Relaxed structures: GaI2

In GaI2, one Ga atom in 8 was replaced by Si, Zn or Ge. All runs used one cell of 24 atoms, in which the atoms and the lattice relaxed.

GaI2 (C2/m), relaxed in rVV10:
{"group": "C2/m", "cell": {"a": 10.586, "b": 8.512, "c": 5.479, "beta": 99.2}, "sites": [["Ga", "4i", 0.0691, 0, 0.3381], ["I", "4g", 0, 0.2349, 0], ["I", "4i", 0.1862, 0.5, 0.5312]]}

GaI2 (C2/m), relaxed in HSE06+D3(BJ):
{"group": "C2/m", "cell": {"a": 10.35, "b": 8.524, "c": 5.352, "beta": 99.32}, "sites": [["Ga", "4i", 0.0688, 0, 0.3369], ["I", "4g", 0, 0.2287, 0], ["I", "4i", 0.1865, 0.5, 0.5342]]}

Si substituting for Ga in GaI2 (C2/m), 1 in 8, relaxed in rVV10:
24
Lattice="-0.8732 8.3343 5.2269 -0.8732 -8.3343 5.2269 11.1855 0 0.0766" pbc="T T T"
Si 0.268 0 1.562
I 2.659 0 2.19
I 1.815 -4.406 2.812
I 1.815 4.406 2.812
I 7.523 0 3.067
Ga 4.261 -4.601 3.586
Ga 10.019 0 3.591
Ga 4.261 4.601 3.586
I 4.682 -2.18 4.906
I 4.682 2.18 4.906
I -0.468 -2.039 5.064
I -0.468 2.039 5.064
I 10.069 -6.349 5.375
I 10.069 6.349 5.375
I 4.707 -6.094 5.786
I 4.707 6.094 5.786
Ga 5.215 -3.657 7.135
Ga 5.215 3.657 7.135
Ga -0.122 0 7.175
I 7.757 -3.8 7.602
I 7.757 3.8 7.602
I 2.5 0 7.859
I 5.809 0 8.136
Ga 8.537 0 8.253

Si substituting for Ga in GaI2 (C2/m), 1 in 8, relaxed in HSE06+D3(BJ):
24
Lattice="-0.8451 8.122 5.0384 -0.8451 -8.122 5.0384 11.1065 0 0.1207" pbc="T T T"
Si 0.167 0 1.365
I 2.531 0 1.872
Ga 10.018 0 3.511
Ga 4.299 -4.554 3.619
I 7.525 0 3.592
Ga 4.299 4.554 3.619
I 4.435 -2.116 4.794
I -0.152 -1.968 4.809
I -0.152 1.968 4.809
I 4.435 2.116 4.794
I 9.905 -6.185 5.096
I 9.905 6.185 5.096
I 4.748 -5.896 5.825
I 4.748 5.896 5.825
Ga -0.11 0 6.861
Ga 5.226 -3.382 6.991
I 7.762 -3.397 6.977
Ga 5.226 3.382 6.991
I 7.762 3.397 6.977
I 1.107 -3.755 7.758
I 2.381 0 7.757
Ga 8.41 0 7.762
I 1.107 3.755 7.758
I 5.722 0 7.99

Zn substituting for Ga in GaI2 (C2/m), 1 in 8, relaxed in rVV10:
24
Lattice="-0.7835 8.6235 5.4129 -0.7835 -8.6235 5.4129 10.3349 0 0.1177" pbc="T T T"
Zn 0.677 0 1.614
I 6.694 0 2.809
I 1.484 -4.234 2.879
I 2.909 0 2.857
I 1.484 4.234 2.879
Ga 9.203 0 3.632
Ga 3.916 -4.336 3.689
Ga 3.916 4.336 3.689
I -0.747 -6.613 5.378
I -0.747 6.613 5.378
I 4.201 -6.311 5.542
I 4.491 -2.321 5.478
I 9.487 -2.007 5.524
I 9.487 2.007 5.524
I 4.491 2.321 5.478
I 4.201 6.311 5.542
Ga -0.384 0 7.207
Ga 4.835 -4.293 7.324
Ga 4.835 4.293 7.324
I 2.089 0 7.932
I 7.304 -4.374 8.018
I 7.304 4.374 8.018
I 5.801 0 8.465
Ga 8.282 0 9.146

Zn substituting for Ga in GaI2 (C2/m), 1 in 8, relaxed in HSE06+D3(BJ):
24
Lattice="-0.7567 8.5918 5.2568 -0.7567 -8.5918 5.2568 10.1767 0 0.1426" pbc="T T T"
Zn 0.683 0 1.531
I 1.487 -4.251 2.786
I 2.821 0 2.82
I 6.659 0 2.777
I 1.487 4.251 2.786
Ga 3.857 -4.343 3.613
Ga 9.086 0 3.569
Ga 3.857 4.343 3.613
I -0.731 -1.954 5.229
I -0.731 1.954 5.229
I 9.404 -6.624 5.343
I 4.393 -2.355 5.328
I 4.393 2.355 5.328
I 9.404 6.624 5.343
I 4.15 -6.249 5.435
I 4.15 6.249 5.435
Ga -0.338 0 7.002
Ga 4.784 -4.258 7.137
Ga 4.784 4.258 7.137
I 7.206 -4.341 7.782
I 2.059 0 7.77
I 7.206 4.341 7.782
I 5.734 0 8.209
Ga 8.153 0 8.893

Ge substituting for Ga in GaI2 (C2/m), 1 in 8, relaxed in rVV10:
24
Lattice="-0.8776 8.5042 5.4197 -0.8776 -8.5042 5.4197 10.6406 0 -0.0211" pbc="T T T"
Ge 0.571 0 1.866
I 3.222 0 2.418
I 6.608 0 2.841
I 1.525 -4.198 2.903
I 1.525 4.198 2.903
Ga 4.013 -4.109 3.562
Ga 9.153 0 3.562
Ga 4.013 4.109 3.562
I 4.565 -6.221 5.256
I 4.565 6.221 5.256
I 9.71 -6.492 5.407
I 9.731 -2.016 5.449
I 9.731 2.016 5.449
I 9.71 6.492 5.407
I 4.411 -2.25 5.519
I 4.411 2.25 5.519
Ga 4.88 -4.371 7.226
Ga -0.451 0 7.238
Ga 4.88 4.371 7.226
I 7.343 -4.272 7.995
I 2.007 0 7.987
I 7.343 4.272 7.995
I 5.986 0 8.257
Ga 8.455 0 8.975

Ge substituting for Ga in GaI2 (C2/m), 1 in 8, relaxed in HSE06+D3(BJ):
24
Lattice="-0.8493 8.4682 5.3226 -0.8493 -8.4682 5.3226 10.3492 0 -0.0124" pbc="T T T"
Ge 0.509 0 1.78
I 3.051 0 2.425
I 6.573 0 2.794
I 1.46 -4.18 2.9
I 1.46 4.18 2.9
Ga 3.906 -4.171 3.491
Ga 3.906 4.171 3.491
Ga 9.003 0 3.587
I 4.399 -6.171 5.216
I 4.399 6.171 5.216
I 9.387 -6.479 5.302
I 4.379 -2.292 5.33
I 4.379 2.292 5.33
I 9.387 6.479 5.302
I 9.45 -1.963 5.396
I 9.45 1.963 5.396
Ga 4.744 -4.291 7.067
Ga 4.744 4.291 7.067
Ga -0.425 0 7.15
I 2.011 0 7.765
I 7.141 -4.27 7.85
I 7.141 4.27 7.85
I 5.827 0 8.096
Ga 8.223 0 8.865
